Relaxed structures from a DFT study of the I2 stacking fault on (0001) in a random wurtzite Al0.833In0.167N alloy

They can include metastable forms and reference structures, such as a clean host or a free molecule. Learned potentials proposed many of the starting structures, and made any amorphous part.

The alloy (Al60In12N72), relaxed in r2SCAN:
144
Lattice="9.5284 -5.5012 0 0 11.0025 0 -1.5881 -0.9169 15.3781" pbc="T T T"
In 1.517 8.272 0.239
Al 9.495 -5.401 0.281
In 4.837 -2.73 0.336
Al 7.965 -2.736 0.304
Al 6.356 0.032 0.286
Al 9.437 -0.046 0.3
Al 3.16 0.093 0.325
Al 7.87 2.724 0.254
Al 4.776 2.752 0.319
Al 6.407 5.465 0.291
Al 1.578 2.759 0.357
Al 3.238 5.381 0.355
N 7.906 -2.726 2.238
N 6.331 -0.046 2.198
N -0.027 0.226 2.167
N 7.793 2.648 2.16
N -0.184 5.421 2.192
N 3.381 5.38 2.234
N 6.398 5.508 2.226
N 3.164 0.017 2.272
N 4.766 2.731 2.274
N 1.576 2.785 2.271
N 1.734 8.342 2.322
N 4.811 -2.763 2.468
Al 4.792 0.881 2.803
Al 6.357 3.681 2.832
Al 7.926 -4.516 2.866
Al 3.24 -1.823 2.946
Al 6.374 -1.82 2.925
Al 7.861 0.875 2.862
Al 1.565 0.976 2.851
Al 3.175 3.635 2.877
Al -0.054 3.656 2.871
In 1.603 6.339 2.907
Al 4.83 6.385 2.91
In -0.055 9.244 2.912
N 4.945 0.786 4.651
N 1.419 1.007 4.739
N 6.578 3.78 4.729
N 7.948 -4.535 4.795
N 3.183 -2.033 4.824
N 6.375 -1.848 4.838
N 7.963 0.912 4.79
N -0.066 3.712 4.787
N 3 3.759 4.778
N 4.782 6.374 4.812
N 1.549 6.41 5.043
N 0.056 9.203 5.042
In 4.81 2.767 5.342
Al 4.8 -2.797 5.426
Al 7.935 -2.732 5.434
In 3.158 -0.007 5.436
Al 6.416 -0.039 5.438
Al 8.011 2.724 5.426
Al 1.471 2.787 5.383
Al 6.396 5.554 5.389
Al -0.043 0.049 5.483
Al -0.03 5.488 5.485
Al 3.176 5.542 5.456
Al 1.612 8.226 5.541
N 8.093 2.611 7.289
N 1.393 2.65 7.278
N 3.216 5.663 7.334
N 6.344 5.672 7.279
N 4.783 -2.712 7.354
N 7.914 -2.72 7.351
N -0.032 0.011 7.408
N 6.366 -0.022 7.364
N 4.785 2.554 7.422
N -0.003 5.448 7.41
N 1.636 8.262 7.464
N 3.172 -0.003 7.551
Al 0.008 9.145 7.916
Al 7.906 -4.52 7.951
Al 3.228 -1.829 8.017
Al 6.349 -1.827 7.975
Al 1.568 0.908 8.004
Al 7.95 0.87 7.989
Al -0.053 3.627 7.998
In 3.112 3.652 8.016
In 6.434 3.689 8.048
Al 1.59 6.4 7.966
Al 4.781 6.498 7.983
Al 4.797 0.838 8.073
N 7.734 -4.492 9.831
N -0.197 9.082 9.785
N 6.343 -1.807 9.902
N 3.35 -1.736 9.9
N 7.906 0.9 9.903
N 1.741 1.008 9.881
N -0.014 3.592 9.94
N 1.609 6.184 9.878
N 4.752 6.434 9.918
N 4.823 0.937 9.974
N 3.222 3.633 10.127
N 6.339 3.68 10.166
Al 7.864 -2.745 10.511
Al 6.35 -0.015 10.549
In -0.043 0.051 10.538
Al 3.246 0.051 10.545
Al -0.052 5.444 10.457
In 1.598 8.236 10.497
Al 4.798 -2.741 10.552
Al 1.629 2.75 10.592
Al 7.905 2.701 10.601
Al 3.241 5.451 10.555
Al 6.311 5.527 10.596
Al 4.79 2.72 10.651
N -0.192 5.576 12.32
N 7.735 -2.844 12.407
N 3.384 5.399 12.44
N 4.706 -2.764 12.487
N 3.186 0.038 12.47
N 6.296 -0.032 12.462
N 1.743 2.679 12.481
N 4.835 2.706 12.55
N 7.968 2.76 12.523
N 6.396 5.486 12.5
N 1.569 8.476 12.618
N -0.009 0.088 12.661
In 1.616 6.396 13.04
Al 6.273 -1.848 13.086
Al 3.187 -1.743 13.111
Al 4.758 0.903 13.112
Al 7.838 0.914 13.056
In -0.045 3.628 13.128
Al 3.276 3.619 13.115
Al 6.384 3.664 13.108
Al 4.844 6.401 13.091
Al 7.899 -4.568 13.15
Al 1.63 0.921 13.166
Al -0.035 9.269 13.161
N 6.297 -1.861 15.013
N -0.023 -1.607 15.04
N 3.156 -1.632 15.016
N 7.737 0.795 14.96
N 4.724 0.915 15.036
N 3.235 3.631 15.049
N 4.956 6.316 14.989
N 7.946 -4.508 15.06
N 1.59 0.987 15.1
N 6.394 3.645 15.054
N 1.603 6.194 15.126
N -0.026 3.669 15.267

The alloy (Al60In12N72), relaxed in r2SCAN:
144
Lattice="9.5284 -5.5012 0 0 11.0025 0 0 1.8337 15.3827" pbc="T T T"
In 3.146 0.001 0.187
Al 7.992 -2.781 0.305
In 6.418 0.005 0.308
Al 1.578 2.818 0.313
Al 4.754 2.849 0.309
Al 7.934 2.782 0.268
Al 0.013 5.51 0.33
Al 6.356 5.515 0.301
Al 9.449 5.471 0.286
Al 1.491 8.196 0.326
Al 4.831 8.181 0.312
Al 3.189 5.524 0.396
N 7.985 -2.741 2.235
N 7.912 2.705 2.186
N 1.573 2.95 2.195
N 9.373 5.393 2.183
N 1.397 8.159 2.212
N 4.971 8.161 2.2
N 9.486 0.018 2.258
N 3.342 0.079 2.276
N 4.754 2.772 2.26
N 3.177 5.542 2.299
N 6.35 5.492 2.262
N 6.397 -0.012 2.442
Al 6.377 3.639 2.795
Al 7.943 6.434 2.839
Al 6.419 -1.857 2.906
Al 9.521 -1.775 2.875
Al 4.83 0.931 2.929
Al 7.955 0.931 2.921
In 1.551 0.962 2.909
Al 9.44 3.619 2.867
Al 3.16 3.726 2.861
Al 1.533 6.398 2.885
Al 4.771 6.409 2.869
In 3.186 9.089 2.9
N 6.531 3.542 4.645
N 3.014 3.758 4.748
N 8.161 6.533 4.735
N 6.37 -1.87 4.806
N 4.769 0.72 4.81
N 7.957 0.905 4.836
N 0.01 3.716 4.802
N 1.521 6.459 4.797
N 4.593 6.524 4.773
N 0.018 9.162 4.793
N 1.647 0.946 5.04
N 3.135 9.166 5.034
In 6.394 5.519 5.345
Al 7.982 -2.694 5.389
Al 6.385 -0.042 5.427
Al 9.52 0.019 5.436
In 4.751 2.742 5.441
Al 7.999 2.714 5.438
Al 3.064 5.541 5.385
Al 0.068 10.975 5.425
Al 3.202 -0.024 5.542
Al 1.549 2.799 5.481
Al 1.556 8.24 5.481
Al 4.764 8.302 5.451
N 7.929 -2.575 7.277
N 2.984 5.401 7.282
N 4.802 8.422 7.325
N 0.148 10.863 7.287
N 6.37 0.042 7.356
N 9.502 0.029 7.353
N 7.951 2.73 7.365
N 1.557 2.761 7.407
N 6.369 5.304 7.426
N 1.584 8.201 7.402
N 3.224 0.013 7.462
N 4.761 2.747 7.557
Al 1.592 0.894 7.914
Al 6.366 -1.754 7.982
Al 9.496 -1.773 7.951
Al 4.815 0.921 8.023
Al 7.94 0.927 7.977
Al 3.155 3.656 8.01
Al 1.536 6.383 7.994
In 4.701 6.415 8.011
In 8.019 6.444 8.044
Al 0.009 9.121 7.988
Al 3.175 9.151 7.959
Al 6.385 3.588 8.081
N 9.325 -1.753 9.833
N 1.379 0.824 9.779
N 6.334 -1.82 9.916
N 7.945 0.947 9.905
N 4.94 1.007 9.906
N 9.495 3.645 9.902
N 3.325 3.749 9.894
N 1.576 6.351 9.934
N 3.192 8.934 9.863
N 6.411 3.687 9.989
N 4.803 6.403 10.118
N 7.915 6.439 10.16
In 3.175 -0.029 10.482
Al 6.404 0.004 10.538
Al 9.468 -0.005 10.501
Al 1.543 8.204 10.468
Al 7.889 -2.719 10.603
Al 7.947 2.737 10.566
In 1.54 2.782 10.559
Al 4.837 2.791 10.555
Al 9.471 5.446 10.588
Al 3.216 5.508 10.572
Al 6.363 5.484 10.642
Al 4.81 8.218 10.569
N 1.419 8.352 12.337
N 9.373 -0.132 12.391
N 3.334 5.439 12.445
N 7.959 -2.755 12.518
N 6.352 -0.02 12.453
N 7.905 2.723 12.496
N 4.787 2.76 12.494
N 6.382 5.484 12.532
N 9.5 5.498 12.494
N 4.928 8.19 12.466
N 3.14 0.223 12.584
N 1.582 2.779 12.698
Al 6.409 -1.829 13.12
Al 4.806 0.932 13.051
Al 7.929 0.881 13.066
Al 3.222 3.686 13.117
Al 6.348 3.686 13.097
Al 9.45 3.68 13.095
In 1.56 6.389 13.108
Al 4.832 6.403 13.121
Al 7.929 6.422 13.098
Al 9.496 -1.854 13.168
Al 1.502 0.928 13.153
In 3.182 9.193 13.164
N 4.813 0.711 14.914
N 6.41 -1.852 15.048
N 8.138 0.806 14.97
N 9.474 3.632 15.022
N 6.323 3.85 15.001
N 3.182 3.891 15.004
N 7.897 6.43 15.032
N 1.376 11.793 15.036
N 0.03 3.646 15.096
N 4.756 6.495 15.074
N 1.611 6.482 15.233
N 3.156 9.18 15.297

The alloy (Al60In12N72), relaxed in r2SCAN:
144
Lattice="9.5284 -5.5012 0 0 11.0025 0 1.5881 -0.9169 15.3834" pbc="T T T"
In 4.75 -2.71 0.22
Al 6.393 5.423 0.246
In 7.98 -2.736 0.312
Al 9.509 0.032 0.312
Al 3.161 0.086 0.269
Al 6.346 0.109 0.31
Al 4.76 2.786 0.302
Al 7.939 2.767 0.302
Al 1.494 8.218 0.325
Al 0.039 10.962 0.323
Al 1.619 2.719 0.35
Al 3.121 5.419 0.359
N 6.537 5.413 2.149
N 9.564 -5.501 2.249
N 9.492 -0.042 2.218
N 3.155 0.218 2.159
N 4.75 2.804 2.228
N 3.017 5.396 2.242
N 1.418 8.143 2.216
N 4.933 -2.649 2.304
N 6.344 0.029 2.259
N 1.558 2.748 2.273
N 7.93 2.745 2.262
N 7.978 -2.761 2.446
Al 7.962 0.896 2.809
Al 4.744 0.99 2.829
Al 6.342 3.663 2.835
Al 7.992 -4.613 2.893
In 3.13 -1.77 2.9
Al 6.424 -1.807 2.944
Al 9.546 -1.828 2.923
Al 1.575 0.964 2.882
Al 3.126 3.637 2.89
Al 9.519 3.681 2.857
Al 1.512 6.361 2.876
In 4.784 6.357 2.912
N 8.114 0.794 4.656
N 4.595 1.015 4.723
N 6.168 3.776 4.747
N 9.742 3.78 4.748
N 6.36 -2.026 4.82
N 9.545 -1.851 4.838
N 1.594 0.957 4.806
N 3.109 3.702 4.8
N 1.608 6.406 4.8
N 7.948 6.377 4.8
N 3.233 -1.801 5.033
N 4.724 6.417 5.044
In 7.967 2.774 5.341
Al 9.563 -5.447 5.394
Al 7.972 -2.796 5.428
In 6.328 -0.002 5.437
Al 9.585 -0.039 5.439
Al 1.578 2.765 5.437
Al 4.65 2.79 5.381
Al 1.655 8.223 5.423
Al 3.136 0.048 5.478
Al 3.145 5.484 5.483
Al 6.348 5.548 5.455
Al 4.789 8.231 5.541
N 9.515 -5.328 7.284
N 4.573 2.649 7.277
N 6.391 5.664 7.332
N 1.742 8.113 7.285
N 7.959 -2.712 7.358
N 3.147 0.009 7.405
N 9.54 -0.023 7.366
N 7.957 2.556 7.419
N 1.559 2.779 7.355
N 3.173 5.445 7.406
N 4.815 -2.739 7.459
N 6.349 -0.003 7.552
Al 3.187 9.142 7.914
Al 7.954 -4.504 7.988
Al 6.404 -1.828 8.02
Al 9.527 -1.825 7.982
Al 4.745 0.906 8.005
Al 1.557 0.978 7.952
Al 3.122 3.626 7.996
In 6.288 3.654 8.016
In 9.61 3.685 8.043
Al 1.599 6.371 7.985
Al 4.762 6.402 7.959
Al 7.975 0.84 8.073
N 1.392 1.001 9.835
N 2.987 9.07 9.78
N 7.924 -4.568 9.926
N 9.527 -1.8 9.914
N 6.529 -1.734 9.902
N 4.918 1.002 9.882
N 3.159 3.589 9.941
N 4.775 6.186 9.865
N 1.559 6.403 9.896
N 8.006 0.944 9.975
N 6.396 3.636 10.123
N 9.518 3.676 10.163
In 3.143 0.027 10.544
Al 6.434 0.056 10.544
Al 1.512 2.746 10.519
Al 3.122 5.444 10.457
Al 6.393 5.454 10.547
In 4.781 8.228 10.505
Al 9.49 -5.48 10.589
Al 7.981 -2.735 10.553
Al 9.538 0.002 10.557
Al 4.804 2.746 10.583
Al 1.557 8.2 10.599
Al 7.964 2.727 10.656
N 2.976 5.57 12.321
N 1.376 2.626 12.425
N 6.501 5.411 12.427
N 9.568 -5.52 12.49
N 7.905 -2.752 12.486
N 9.497 0.01 12.475
N 6.392 0.052 12.466
N 4.914 2.668 12.463
N 1.623 8.264 12.518
N 4.776 -2.539 12.622
N 7.997 2.732 12.56
N 3.196 0.023 12.669
Al 7.991 -4.612 13.034
Al 9.465 -1.807 13.075
Al 6.39 -1.728 13.096
Al 1.578 0.875 13.138
Al 4.819 0.91 13.144
Al 7.953 0.933 13.134
In 3.126 3.609 13.105
Al 6.42 3.635 13.112
Al 9.566 3.668 13.105
Al 1.517 6.443 13.101
In 4.748 6.398 13.1
Al 3.162 -1.803 13.205
N 7.961 6.226 14.896
N 6.365 -1.591 14.993
N 9.498 -1.642 14.986
N 1.76 0.81 15.032
N 11.069 0.918 15.034
N 9.587 3.647 15.04
N 4.789 0.976 15.057
N 7.937 0.989 15.075
N 6.331 3.674 15.059
N 3.201 9.13 15.121
N 3.116 3.621 15.227
N 4.562 6.284 15.214

The alloy (Al60In12N72), relaxed in r2SCAN:
144
Lattice="9.5284 -5.5012 0 0 11.0025 0 0 -1.8337 15.3764" pbc="T T T"
Al 9.453 3.702 0.249
Al 7.942 -4.621 0.288
In 6.424 -1.854 0.28
In 3.169 -1.787 0.295
Al 1.548 0.973 0.278
Al 4.792 0.999 0.303
Al 7.979 0.964 0.263
Al 3.188 3.617 0.297
Al 6.352 3.662 0.278
Al 4.805 6.318 0.296
Al 1.515 6.371 0.327
Al 0.012 3.669 0.35
N 9.371 3.796 2.14
N 7.949 -4.566 2.227
N 1.574 0.917 2.208
N 4.802 0.928 2.244
N 7.927 0.938 2.197
N 3.16 3.465 2.182
N 6.328 3.665 2.231
N 1.384 6.347 2.185
N 4.939 6.47 2.18
N 9.491 -1.859 2.269
N 6.405 -1.848 2.403
N 3.384 -1.724 2.417
Al 9.516 -5.452 2.838
Al 6.384 -0.007 2.816
Al 4.754 2.739 2.845
Al 7.933 2.778 2.808
Al 4.856 -2.787 2.919
Al 7.955 -2.78 2.921
Al 9.438 -0.041 2.885
Al 3.186 0.088 2.87
Al 1.548 2.723 2.858
In 3.18 5.473 2.875
Al 6.408 5.49 2.853
In 1.56 8.318 2.922
N 6.529 -0.107 4.668
N 8.165 2.861 4.716
N 4.777 -2.995 4.804
N 7.948 -2.794 4.841
N 0.016 0.044 4.781
N 3.015 0.125 4.758
N 1.521 2.795 4.784
N 4.59 2.865 4.758
N 0.009 5.49 4.81
N 6.373 5.469 4.773
N 3.129 5.504 5.021
N 1.651 8.285 5.057
In 6.39 1.869 5.346
Al 9.524 -3.655 5.439
In 4.742 -0.952 5.408
Al 7.992 -0.966 5.444
Al 3.064 1.893 5.403
Al 4.762 4.642 5.439
Al 7.984 4.64 5.376
Al 0.069 7.309 5.433
Al 6.388 -3.73 5.454
Al 1.554 -0.86 5.483
Al 1.553 4.573 5.481
Al 3.2 7.304 5.556
N 2.984 1.743 7.29
N 4.801 4.756 7.321
N 7.925 4.76 7.268
N 0.149 7.2 7.296
N 6.368 -3.63 7.371
N 9.503 -3.637 7.356
N 1.555 -0.903 7.409
N 7.952 -0.944 7.367
N 6.368 1.642 7.424
N 1.587 4.534 7.405
N 4.759 -0.928 7.537
N 3.225 7.346 7.471
Al 9.493 -5.439 7.947
Al 1.595 8.231 7.919
Al 4.812 -2.746 8.03
Al 7.938 -2.742 7.984
Al 3.158 -0.01 7.997
Al 1.535 2.716 8
In 4.702 2.748 8.015
In 8.017 2.777 8.044
Al 0.009 5.455 7.986
Al 3.175 5.486 7.966
Al 6.364 5.58 7.99
Al 6.383 -0.079 8.064
N 9.317 -5.416 9.826
N 1.392 8.163 9.79
N 4.935 -2.659 9.916
N 7.935 -2.717 9.911
N 9.5 -0.015 9.899
N 3.325 0.082 9.877
N 1.573 2.678 9.94
N 3.19 5.271 9.872
N 6.329 5.516 9.925
N 6.415 0.021 9.969
N 4.801 2.718 10.124
N 7.917 2.766 10.162
Al 9.456 -3.669 10.501
In 1.539 -0.87 10.545
Al 4.84 -0.863 10.539
Al 1.538 4.53 10.464
In 3.179 7.311 10.516
Al 6.396 -3.658 10.559
Al 7.949 -0.919 10.556
Al 3.212 1.825 10.584
Al 6.368 1.803 10.646
Al 9.481 1.786 10.593
Al 4.806 4.534 10.557
Al 7.89 4.611 10.595
N 1.409 4.663 12.33
N 9.339 -3.783 12.387
N 4.921 4.478 12.439
N 6.333 -3.677 12.498
N 4.795 -0.874 12.454
N 7.922 -0.915 12.479
N 3.322 1.734 12.468
N 6.398 1.793 12.545
N 9.527 1.854 12.505
N 7.956 4.574 12.5
N 3.154 7.558 12.646
N 1.562 -0.852 12.678
Al 4.803 -2.654 13.076
Al 7.928 -2.737 13.071
Al 3.221 -0.029 13.146
Al 6.366 -0.005 13.122
Al 9.473 0.037 13.094
In 1.543 2.695 13.108
Al 4.833 2.689 13.113
Al 7.935 2.755 13.1
In 3.184 5.482 13.117
Al 6.389 5.467 13.08
Al 9.465 -5.499 13.159
Al 1.514 8.324 13.168
N 4.82 -2.536 14.935
N 8.144 -2.638 14.965
N 6.384 0.02 15.048
N 4.758 2.686 15.047
N 7.898 2.751 15.021
N 6.351 5.313 14.962
N 0.018 5.543 15.017
N 1.396 8.364 15.039
N 9.479 -5.458 15.074
N 3.179 -0.01 15.053
N 1.602 2.707 15.23
N 3.167 5.294 15.231

The alloy (Al60In12N72), relaxed in r2SCAN:
144
Lattice="9.5284 -5.5012 0 0 11.0025 0 1.5881 0.9169 15.376" pbc="T T T"
In 6.43 -1.843 0.236
Al 1.522 1.017 0.238
Al 8 0.95 0.253
Al 4.825 1.019 0.277
Al 3.196 3.65 0.334
Al 6.375 3.654 0.269
Al 9.485 3.69 0.288
Al 4.769 6.265 0.292
Al 7.931 6.377 0.292
In 3.111 9.198 0.256
Al 9.539 -1.816 0.353
Al 1.551 6.382 0.392
N 1.435 1.073 2.135
N 7.986 0.907 2.18
N 4.964 1.03 2.184
N 3.172 3.653 2.245
N 6.392 3.661 2.221
N 9.517 3.69 2.212
N 4.748 6.189 2.181
N 7.914 6.409 2.239
N 6.514 -1.779 2.343
N 9.516 -1.813 2.272
N 1.542 6.404 2.3
N 2.999 9.11 2.358
Al 7.972 2.721 2.767
Al 4.785 2.814 2.834
Al 6.346 5.465 2.839
Al 9.537 5.534 2.803
Al 7.995 -2.776 2.9
Al 6.437 0.015 2.858
Al 9.506 -0.009 2.891
In 3.179 0.122 2.905
Al 1.57 2.811 2.862
Al 3.128 5.467 2.867
Al 1.491 8.214 2.927
In 4.775 8.174 2.944
N 8.115 2.613 4.624
N 4.61 2.852 4.729
N 9.761 5.611 4.714
N 7.959 -2.796 4.809
N 6.355 -0.207 4.762
N 9.511 -0.037 4.82
N 1.6 2.797 4.798
N 3.105 5.543 4.791
N 6.181 5.6 4.756
N 1.587 8.234 4.845
N 3.251 0.046 5.046
N 4.724 8.243 5.078
In 7.99 4.596 5.321
Al 9.574 -3.617 5.394
Al 7.956 -0.974 5.44
In 6.334 1.81 5.423
Al 9.571 1.778 5.445
Al 1.566 4.602 5.433
Al 4.65 4.627 5.389
Al 1.67 10.063 5.428
Al 4.795 -0.939 5.548
Al 3.144 1.893 5.486
Al 3.137 7.318 5.503
Al 6.355 7.373 5.465
N 9.516 -3.495 7.281
N 4.57 4.484 7.279
N 6.395 7.493 7.341
N 1.746 9.955 7.293
N 7.947 -0.878 7.363
N 9.533 1.804 7.368
N 3.145 1.85 7.411
N 7.961 4.382 7.404
N 1.553 4.617 7.352
N 3.172 7.28 7.419
N 4.818 -0.901 7.469
N 6.347 1.825 7.546
Al 3.187 -0.018 7.922
Al 7.953 -2.673 7.992
Al 6.4 0.006 8.037
Al 9.518 0.007 7.985
Al 4.744 2.739 8.003
Al 1.552 2.813 7.95
Al 3.121 5.461 7.995
In 6.293 5.48 8.01
In 9.606 5.521 8.04
Al 1.595 8.207 7.981
Al 4.765 8.236 7.962
Al 7.971 2.67 8.069
N 2.981 -0.084 9.794
N 1.377 2.837 9.83
N 7.919 -2.732 9.928
N 9.52 0.033 9.913
N 6.524 0.093 9.923
N 4.914 2.833 9.882
N 3.163 5.426 9.931
N 4.779 8.024 9.872
N 1.559 8.239 9.892
N 8.003 2.773 9.972
N 6.39 5.465 10.12
N 9.506 5.518 10.157
In 4.766 -0.94 10.519
Al 6.428 1.89 10.546
Al 1.519 4.586 10.497
Al 3.125 7.28 10.455
Al 9.476 -3.641 10.597
Al 7.983 -0.908 10.567
Al 9.542 1.835 10.553
In 3.128 1.885 10.552
Al 4.797 4.579 10.584
Al 7.96 4.557 10.646
Al 6.396 7.283 10.55
Al 1.541 10.037 10.592
N 2.994 7.409 12.32
N 1.405 4.477 12.378
N 6.512 7.223 12.432
N 9.538 -3.68 12.506
N 7.916 -0.927 12.513
N 9.521 1.839 12.473
N 6.384 1.881 12.466
N 4.904 4.492 12.465
N 7.995 4.546 12.541
N 1.588 10.103 12.503
N 4.733 -0.691 12.65
N 3.15 1.914 12.686
Al 7.967 -2.795 13.094
Al 9.523 0.018 13.057
Al 6.379 0.099 13.086
Al 7.969 2.748 13.11
Al 6.424 5.432 13.103
In 3.131 5.456 13.128
Al 9.534 5.502 13.111
In 4.771 8.225 13.096
Al 1.545 8.288 13.104
Al 3.091 0.084 13.163
Al 4.81 2.738 13.157
Al 1.513 2.766 13.151
N 9.742 0.116 14.939
N 2.957 0.147 15.027
N 6.377 0.212 14.956
N 8.006 2.768 15.024
N 6.36 5.404 15.024
N 9.513 5.491 15.042
N 7.911 8.045 14.99
N 1.637 8.287 15.039
N 11.032 -2.682 15.058
N 4.773 2.769 15.076
N 4.761 8.031 15.196
N 3.192 5.475 15.255

The alloy (Al60In12N72), relaxed in r2SCAN:
144
Lattice="9.5284 -5.5012 0 0 11.0025 0 -1.5881 0.9169 15.3793" pbc="T T T"
Al 9.449 3.662 0.231
Al 7.915 6.403 0.238
In 3.158 -1.798 0.265
In 6.405 -1.84 0.316
Al 7.972 0.945 0.276
Al 1.592 0.997 0.253
Al 4.805 0.997 0.286
Al 0.006 3.661 0.337
Al 3.211 3.654 0.331
Al 6.371 3.675 0.261
Al 1.533 6.334 0.345
Al 4.767 6.316 0.339
N 7.788 -4.453 2.132
N -0.177 9.082 2.107
N 4.818 0.926 2.204
N 7.91 0.892 2.22
N 1.779 1.03 2.169
N -0.04 3.645 2.247
N 6.353 3.697 2.194
N 1.527 6.212 2.22
N 3.221 3.669 2.264
N 4.746 6.403 2.28
N 3.342 -1.76 2.37
N 6.358 -1.817 2.449
In 0.01 0.06 2.845
Al 4.812 2.741 2.784
Al 7.871 2.713 2.846
Al 1.597 2.81 2.83
Al 6.362 5.527 2.821
Al 7.933 -2.728 2.912
Al 3.263 0.034 2.869
Al 6.347 0.015 2.907
Al -0.072 5.458 2.873
Al 3.146 5.482 2.853
In 1.57 8.21 2.918
Al 4.804 8.226 2.944
N 4.954 2.635 4.637
N 1.43 2.85 4.726
N 6.585 5.614 4.726
N 7.961 -2.72 4.834
N 3.185 -0.189 4.771
N 6.348 -0.014 4.834
N 7.965 2.742 4.782
N -0.084 5.538 4.794
N 2.99 5.609 4.768
N 4.775 8.21 4.843
N 0.077 0.03 4.999
N 1.539 8.257 5.054
In 4.805 4.615 5.328
Al 6.394 -3.618 5.413
Al 4.786 -0.96 5.446
Al 7.917 -0.904 5.445
In 3.169 1.829 5.422
Al 6.415 1.799 5.436
Al 1.464 4.625 5.391
Al 8.026 4.561 5.413
Al 1.622 -0.931 5.539
Al -0.025 1.875 5.481
Al -0.037 7.32 5.489
Al 3.165 7.383 5.469
N 6.337 -3.5 7.296
N 8.102 4.45 7.281
N 1.389 4.481 7.28
N 3.207 7.499 7.343
N 4.774 -0.873 7.367
N 7.905 -0.888 7.36
N -0.026 1.837 7.408
N 6.368 1.814 7.362
N 4.784 4.389 7.409
N -0.006 7.28 7.409
N 1.64 -0.898 7.46
N 3.175 1.83 7.545
Al 0.012 10.979 7.927
Al 4.773 -2.671 7.991
Al 7.908 -2.693 7.952
Al 3.223 0.009 8.032
Al 6.346 0.013 7.982
Al 1.568 2.736 8.002
Al 7.952 2.707 7.985
Al -0.057 5.461 7.997
In 3.112 5.484 8.007
In 6.435 5.515 8.047
Al 1.583 8.24 7.963
Al 4.8 2.675 8.066
N 7.735 -2.667 9.833
N -0.196 10.912 9.795
N 4.742 -2.732 9.926
N 6.346 0.035 9.909
N 3.345 0.094 9.917
N 7.912 2.737 9.898
N 1.737 2.833 9.88
N -0.014 5.426 9.935
N 1.599 8.026 9.87
N 4.83 2.774 9.969
N 3.216 5.468 10.115
N 6.332 5.516 10.168
Al 7.869 -0.917 10.501
Al 3.254 1.89 10.54
Al -0.05 7.279 10.459
Al 3.218 7.285 10.547
In 1.592 10.061 10.523
Al 6.301 -3.637 10.598
Al 4.808 -0.906 10.558
Al 6.362 1.832 10.557
In -0.045 1.879 10.555
Al 7.895 4.534 10.6
Al 1.627 4.579 10.581
Al 4.78 4.556 10.648
N -0.18 7.405 12.324
N 7.75 -1.032 12.388
N 3.332 7.229 12.427
N 6.362 -3.672 12.51
N 4.741 -0.925 12.495
N 6.335 1.831 12.479
N 3.211 1.88 12.455
N 1.74 4.494 12.46
N 4.811 4.545 12.546
N 7.942 4.597 12.514
N 1.562 -0.696 12.653
N -0.017 1.902 12.69
Al 6.333 0.009 13.074
Al 3.214 0.096 13.073
Al 1.646 2.739 13.147
Al 4.785 2.746 13.122
Al 7.889 2.77 13.099
In -0.041 5.44 13.108
Al 3.247 5.448 13.114
Al 6.351 5.506 13.095
In 1.595 8.223 13.11
Al 4.783 8.224 13.085
Al 7.88 -2.747 13.158
Al -0.076 0.074 13.178
N 3.226 0.215 14.927
N 6.541 0.098 14.969
N 4.81 2.774 15.046
N 7.968 2.75 15.023
N 3.182 5.451 15.048
N 6.324 5.508 15.012
N 4.714 8.08 14.973
N 7.898 -2.714 15.072
N -0.204 0.12 15.056
N 1.621 2.781 15.054
N 0.016 5.434 15.227
N 1.565 8.035 15.217
